Relaxed structures: P63/mmc Tc(0001) on C2/c Al2Ge2O7(11-1)

8 cells of Tc(0001) on 1 of Al2Ge2O7(11-1), with [11-20] along [1-10]; the film is strained by +0.4% and −4.1% in the plane and +1.4% along its normal. The learned potential PET-MAD placed the film on the substrate, for up to three pairs of terminations. DFT then relaxed up to 6 Å on each side of the interface, with the rest of the substrate held and the rest of the film rigid, and the same atoms of each slab alone.

The interface (16 Al, 16 Ge, 56 O and 48 Tc atoms), relaxed in r2SCAN+rVV10:
136
Lattice="5.2479 0 0 -2.5195 9.4979 0 0 0 46.08" pbc="T T F"
O 1.19 3.184 6.968
O -0.389 8.17 6.966
O 4.293 0.907 7.079
O 3.156 5.636 7.16
Al 1.789 4.681 7.703
Al 2.913 0.036 7.793
Ge 0.232 1.966 7.787
Ge -0.923 6.751 7.823
O 0.491 5.767 8.426
O 1.514 1.031 8.774
O -0.766 2.93 8.812
O 0.998 8.814 9.217
O -1.551 7.374 9.346
O 2.066 4.198 9.448
Ge 2.282 8.072 10.012
Ge 3.557 3.519 10.124
Al 0.834 5.262 10.304
Al 1.593 0.973 10.732
O -0.749 4.755 10.811
O 3.089 2.079 11.04
O 1.528 6.794 10.955
O -2.413 9.399 11.045
O 0.485 2.108 11.765
O 0.144 9.383 11.785
Al 4.207 0.96 12.021
O 1.669 4.67 11.987
O -1.378 6.946 12.325
Al 2.294 6.269 12.594
Ge 0.917 3.382 12.945
Ge -0.33 8.135 12.957
O -0.617 3.981 13.523
O 1.143 7.334 13.521
O 4.276 0.72 13.739
O 1.949 2.745 14.145
O 2.563 5.629 14.363
O -0.925 8.982 14.361
Ge 0.06 0.083 14.939
Ge -1.212 4.828 14.927
Al 1.412 6.694 15.29
O -0.164 6.018 15.559
Al 2.018 2.505 15.864
O 2.037 8.293 15.897
O 0.492 1.388 16.051
O 3.554 3.612 16.124
O 3.109 1.361 16.767
O 0.923 3.585 16.84
Al -0.603 2.468 17.028
O 2.107 6.178 16.994
O -0.94 8.454 17.332
Al 2.732 7.778 17.601
Ge 2.627 0.145 17.964
Ge 1.355 4.891 17.953
O -0.179 5.489 18.53
O 1.58 8.843 18.529
O -0.534 2.228 18.746
O 2.387 4.253 19.152
O 2.032 0.993 19.368
O 3.001 7.137 19.37
Ge 0.498 1.591 19.946
Ge -0.775 6.336 19.935
Al 1.85 8.202 20.298
O 0.273 7.526 20.567
O 4.962 0.32 20.899
Al 2.438 4.037 20.876
O 0.912 2.906 21.062
O -1.265 5.126 21.133
O 3.514 2.89 21.811
O 1.337 5.118 21.855
Al -0.182 3.979 22.048
O 2.545 7.694 22.008
O 1.984 0.448 22.214
Al -2.084 9.282 22.61
Ge 3.005 1.61 22.915
Ge 1.674 6.468 22.941
O 0.171 7.221 23.403
O 4.458 0.792 23.512
O -0.085 3.799 23.774
O 2.61 5.957 24.259
O 2.353 2.262 24.382
O -1.739 8.788 24.478
Ge 0.919 3.09 24.971
Ge -0.347 7.794 24.97
Al 4.756 0.303 25.279
O 0.815 8.878 25.738
O 0.014 1.875 25.898
Al 2.814 5.63 25.956
O -0.739 6.432 25.982
O 1.636 4.225 26.089
Tc -0.338 1.922 28.125
Tc 0.989 8.977 28.102
Tc 1.029 4.289 28.202
Tc -0.346 6.61 28.162
Tc 2.284 1.883 28.298
Tc 3.625 4.256 28.311
Tc 2.294 6.707 28.302
Tc -1.611 9.012 28.278
Tc 4.836 0.347 30.243
Tc 2.248 0.348 30.32
Tc 0.927 2.718 30.284
Tc 3.586 2.703 30.343
Tc -0.328 5.103 30.302
Tc 2.273 5.092 30.324
Tc -1.617 7.467 30.332
Tc 0.966 7.482 30.32
Tc -0.35 1.849 32.614
Tc 2.266 1.862 32.611
Tc 0.99 4.235 32.613
Tc 3.611 4.231 32.62
Tc -0.303 6.611 32.629
Tc 2.327 6.614 32.615
Tc -1.593 8.99 32.606
Tc 1.039 8.989 32.618
Tc 2.238 0.326 34.761
Tc 4.862 0.326 34.761
Tc 0.952 2.7 34.761
Tc 3.576 2.7 34.761
Tc -0.334 5.074 34.761
Tc 2.29 5.074 34.761
Tc -1.62 7.449 34.761
Tc 1.004 7.449 34.761
Tc -0.354 1.873 36.991
Tc 2.27 1.873 36.991
Tc 0.984 4.248 36.991
Tc 3.608 4.248 36.991
Tc -0.302 6.622 36.991
Tc 2.322 6.622 36.991
Tc -1.587 8.997 36.991
Tc 1.037 8.997 36.991
Tc 2.235 0.34 39.132
Tc 4.859 0.34 39.132
Tc 0.949 2.715 39.132
Tc 3.573 2.715 39.132
Tc -0.337 5.089 39.132
Tc 2.287 5.089 39.132
Tc -1.623 7.464 39.132
Tc 1.001 7.464 39.132

The slab of C2/c Al2Ge2O7(11-1) alone (16 Al, 16 Ge and 56 O atoms), relaxed in r2SCAN+rVV10:
88
Lattice="5.2479 0 0 -2.5195 9.4979 0 0 0 32" pbc="T T F"
O 1.19 3.184 6.514
O -0.389 8.17 6.512
O 4.293 0.907 6.625
O 3.156 5.636 6.706
Al 1.789 4.681 7.249
Al 2.913 0.036 7.339
Ge 0.232 1.966 7.333
Ge -0.923 6.751 7.369
O 0.491 5.767 7.972
O 1.514 1.031 8.32
O -0.766 2.93 8.358
O 0.998 8.814 8.763
O -1.551 7.374 8.892
O 2.066 4.198 8.994
Ge 2.282 8.072 9.558
Ge 3.557 3.519 9.669
Al 0.834 5.262 9.85
Al 1.593 0.973 10.278
O -0.749 4.755 10.356
O 1.528 6.794 10.501
O 3.089 2.079 10.585
O -2.413 9.399 10.591
O 0.485 2.108 11.311
O 0.144 9.383 11.331
O 1.669 4.67 11.533
Al 4.207 0.96 11.566
O -1.378 6.946 11.87
Al 2.294 6.269 12.139
Ge 0.917 3.382 12.491
Ge -0.33 8.135 12.502
O -0.617 3.981 13.069
O 1.143 7.334 13.067
O 4.276 0.72 13.285
O 1.949 2.745 13.691
O 2.563 5.629 13.909
O -0.925 8.982 13.907
Ge 0.06 0.083 14.485
Ge -1.212 4.828 14.473
Al 1.412 6.694 14.836
O -0.164 6.018 15.105
Al 2.018 2.505 15.409
O 2.037 8.293 15.443
O 0.492 1.388 15.597
O 3.554 3.612 15.67
O 3.109 1.361 16.313
O 0.923 3.585 16.386
O 2.107 6.178 16.54
Al -0.603 2.468 16.574
O -0.94 8.454 16.878
Al 2.732 7.778 17.147
Ge 2.627 0.145 17.51
Ge 1.355 4.891 17.498
O -0.179 5.489 18.076
O 1.58 8.843 18.074
O -0.534 2.228 18.292
O 2.387 4.253 18.698
O 2.032 0.993 18.914
O 3.001 7.137 18.916
Ge 0.498 1.591 19.492
Ge -0.775 6.336 19.48
Al 1.85 8.202 19.844
O 0.273 7.526 20.113
O 4.971 0.326 20.445
Al 2.447 4.008 20.425
O 0.928 2.863 20.675
O -1.256 5.095 20.659
O 3.576 2.888 21.384
O 1.303 5.074 21.398
O 2.602 7.696 21.49
O 2.147 0.219 21.592
Al -0.183 4.001 21.698
Al -1.953 9.229 22.136
Ge 3.083 1.452 22.287
Ge 1.835 6.417 22.421
O 4.566 0.784 22.994
O 0.415 7.117 23.08
O 3.101 5.691 23.257
O 2.062 2.047 23.528
O -0.132 3.957 23.656
O -1.613 8.718 24.011
Ge 1.159 3.019 24.64
Al 3.742 4.952 24.646
Ge -0.2 7.731 24.613
Al 4.864 0.313 24.733
O 2.379 4.037 25.349
O 0.979 8.846 25.262
O 0.204 1.808 25.469
O -0.716 6.31 25.482

The strained slab of P63/mmc Tc(0001) alone (48 Tc atoms), relaxed in r2SCAN+rVV10:
48
Lattice="5.2479 0 0 -2.5195 9.4979 0 0 0 24" pbc="T T F"
Tc -0.463 1.962 6.564
Tc 2.161 1.962 6.564
Tc 0.876 4.337 6.564
Tc 3.499 4.337 6.564
Tc -0.41 6.711 6.564
Tc 2.214 6.711 6.564
Tc -1.696 9.086 6.564
Tc 0.928 9.086 6.564
Tc 2.133 0.407 8.62
Tc 4.757 0.407 8.62
Tc 0.847 2.781 8.62
Tc 3.471 2.781 8.62
Tc -0.439 5.156 8.62
Tc 2.185 5.156 8.62
Tc -1.725 7.531 8.62
Tc 0.899 7.531 8.62
Tc -0.441 1.925 10.957
Tc 2.183 1.925 10.957
Tc 0.897 4.3 10.957
Tc 3.521 4.3 10.957
Tc -0.389 6.674 10.957
Tc 2.235 6.674 10.957
Tc -1.675 9.049 10.957
Tc 0.949 9.049 10.957
Tc 2.15 0.382 13.094
Tc 4.774 0.382 13.094
Tc 0.865 2.757 13.094
Tc 3.488 2.757 13.094
Tc -0.421 5.131 13.094
Tc 2.203 5.131 13.094
Tc -1.707 7.505 13.094
Tc 0.917 7.505 13.094
Tc -0.441 1.93 15.324
Tc 2.183 1.93 15.324
Tc 0.897 4.304 15.324
Tc 3.521 4.304 15.324
Tc -0.389 6.679 15.324
Tc 2.235 6.679 15.324
Tc -1.675 9.053 15.324
Tc 0.949 9.053 15.324
Tc 2.147 0.397 17.466
Tc 4.771 0.397 17.466
Tc 0.862 2.771 17.466
Tc 3.485 2.771 17.466
Tc -0.424 5.146 17.466
Tc 2.2 5.146 17.466
Tc -1.71 7.52 17.466
Tc 0.914 7.52 17.466
